Relaxed structures: Ge/Si0.34375Ge0.53125Sn0.125 on Si0.34375Ge0.53125Sn0.125(110)

Each layer is strained to the substrate's lattice, and an alloy is one quasirandom cell.

Bulk Ge, strained in its (110) plane (Ge), relaxed in r2SCAN+rVV10:
{"group": "Imma", "cell": {"a": 3.987, "b": 4.02, "c": 5.685}, "sites": [["Ge", "4e", 0, 0.25, 0.1246]]}

Bulk Si0.34375Ge0.53125Sn0.125, strained in its (110) plane (17 Ge, 11 Si and 4 Sn atoms), relaxed in r2SCAN+rVV10:
32
Lattice="8.0398 0 0 0 11.37 0 0 0 8.0353" pbc="T T T"
Ge 2.014 4.359 0.904
Si 4.074 5.607 0.87
Si 1.988 10.077 0.905
Si 6.005 4.228 0.987
Ge 7.962 5.716 0.968
Si 6.06 9.958 0.994
Ge 4.059 11.318 0.979
Si 8.008 11.343 0.96
Si 7.909 7.151 2.902
Ge 4.132 1.316 3.014
Ge 7.927 1.351 2.966
Sn 2.03 2.825 2.994
Si 6.005 2.82 2.96
Sn 4.129 7.033 2.982
Sn 1.922 8.623 2.974
Si 6.111 8.632 2.964
Ge 5.972 4.123 5.02
Sn 7.996 5.746 5.035
Ge 6.024 9.927 5.031
Si 4.067 11.363 5.045
Ge 8.004 0.023 5.062
Ge 2.073 4.263 5.133
Ge 2.032 10.049 5.13
Ge 4.067 5.637 5.169
Ge 4.049 1.39 7.03
Ge 8.014 1.415 7.075
Ge 2.009 2.797 7.06
Ge 6.031 2.814 7.075
Si 4.057 7.104 7.083
Si 8.018 7.215 7.122
Ge 2.033 8.534 7.091
Ge 6.018 8.535 7.082

A superlattice of the two layers (98 Ge, 22 Si and 8 Sn atoms), relaxed in r2SCAN:
128
Lattice="8.0398 0 0 0 11.37 0 0 0 32.0168" pbc="T T T"
Ge 2.021 4.278 0.996
Ge 6.03 4.3 0.965
Ge 0.013 5.717 0.976
Ge 4.019 5.72 0.983
Ge 2.028 9.932 1.02
Ge 6.02 9.957 1.001
Ge 0.011 11.344 0.992
Ge 4.017 11.362 1.004
Ge 0.005 1.432 2.974
Ge 4.022 1.449 2.977
Ge 2.009 2.862 2.995
Ge 6.038 2.863 2.966
Ge 0.004 7.105 3.001
Ge 4.024 7.113 3
Ge 2.012 8.522 3.014
Ge 6.035 8.525 2.993
Ge 0.001 0.013 4.98
Ge 4.024 0.016 4.974
Ge 2.01 4.274 4.993
Ge 6.034 4.27 4.982
Ge 0.001 5.688 4.995
Ge 4.024 5.685 4.988
Ge 2.012 9.967 4.989
Ge 6.032 9.964 4.981
Ge 0 1.432 6.981
Ge 4.022 1.433 6.978
Ge 2.011 2.846 6.98
Ge 6.031 2.847 6.98
Ge 0 7.123 6.981
Ge 4.022 7.119 6.977
Ge 2.012 8.538 6.981
Ge 6.03 8.539 6.981
Ge 4.021 0.009 8.975
Ge 8.038 0.008 8.979
Ge 2.008 4.277 8.966
Ge 6.031 4.273 8.979
Ge 4.021 5.69 8.969
Ge 8.038 5.694 8.972
Ge 2.01 9.965 8.973
Ge 6.029 9.961 8.98
Ge 0 1.43 10.979
Ge 4.017 1.434 10.971
Ge 2.008 2.85 10.955
Ge 6.029 2.852 10.985
Ge -0.001 7.122 10.964
Ge 4.018 7.117 10.96
Ge 2.011 8.534 10.959
Ge 6.026 8.535 10.978
Ge 2.007 4.268 12.948
Ge 4.011 0.012 12.972
Ge 6.027 4.292 12.978
Ge 0.004 5.697 12.956
Ge 4.011 5.705 12.96
Ge 2.014 9.939 12.963
Ge 6.021 9.965 12.976
Ge 0.002 11.363 12.972
Ge 1.988 2.835 14.935
Ge 4.032 1.449 14.967
Ge 8.017 1.414 14.973
Ge 6.04 2.856 14.972
Ge 4.036 7.108 14.977
Ge 8.019 7.12 14.95
Ge 2.004 8.541 14.986
Ge 6.032 8.549 14.983
Si 4.076 5.572 16.828
Si 1.971 10.093 16.826
Ge 2.006 4.349 16.85
Ge 7.949 5.681 16.936
Si 6.07 9.954 16.937
Ge 4.06 11.323 16.916
Si 7.999 11.362 16.91
Si 6.004 4.196 16.964
Si 7.905 7.155 18.837
Ge 7.921 1.343 18.924
Sn 2.032 2.804 18.934
Si 5.995 2.799 18.926
Sn 4.128 7.029 18.918
Sn 1.922 8.624 18.892
Si 6.107 8.633 18.907
Ge 4.131 1.29 18.972
Ge 8.005 0.007 21.008
Ge 5.968 4.121 20.968
Sn 7.995 5.742 20.97
Ge 6.022 9.915 20.979
Si 4.064 11.345 20.998
Ge 2.073 4.256 21.069
Ge 4.064 5.636 21.111
Ge 2.031 10.029 21.067
Ge 4.046 1.381 22.973
Ge 8.014 1.405 23.015
Ge 2.007 2.791 23.003
Ge 6.03 2.806 23.018
Si 4.055 7.094 23.031
Ge 2.03 8.519 23.033
Ge 6.018 8.521 23.025
Si 8.018 7.2 23.066
Ge 2.016 4.348 24.891
Si 4.074 5.6 24.853
Ge 7.963 5.703 24.948
Si 1.985 10.061 24.883
Si 8.009 11.332 24.932
Si 6.003 4.22 24.96
Si 6.06 9.949 24.965
Ge 4.055 11.306 24.955
Ge 7.926 1.344 26.93
Si 6.004 2.809 26.92
Si 7.907 7.138 26.883
Si 6.114 8.624 26.93
Ge 4.134 1.306 26.986
Sn 2.03 2.817 26.988
Sn 4.131 7.026 26.967
Sn 1.919 8.612 26.959
Ge 8.002 0.025 29.025
Ge 5.975 4.098 28.98
Sn 7.989 5.734 29.019
Ge 6.032 9.914 28.993
Si 4.074 11.349 29.011
Ge 2.075 4.264 29.128
Ge 2.029 10.058 29.106
Ge 4.078 5.616 29.151
Ge 4.038 1.366 30.994
Ge 8.034 1.422 31.032
Ge 6.022 2.798 31.035
Si 4.043 7.106 31.039
Ge 2.04 8.514 31.035
Ge 6.018 8.513 31.032
Ge 2.029 2.799 31.058
Si 8.038 7.205 31.107
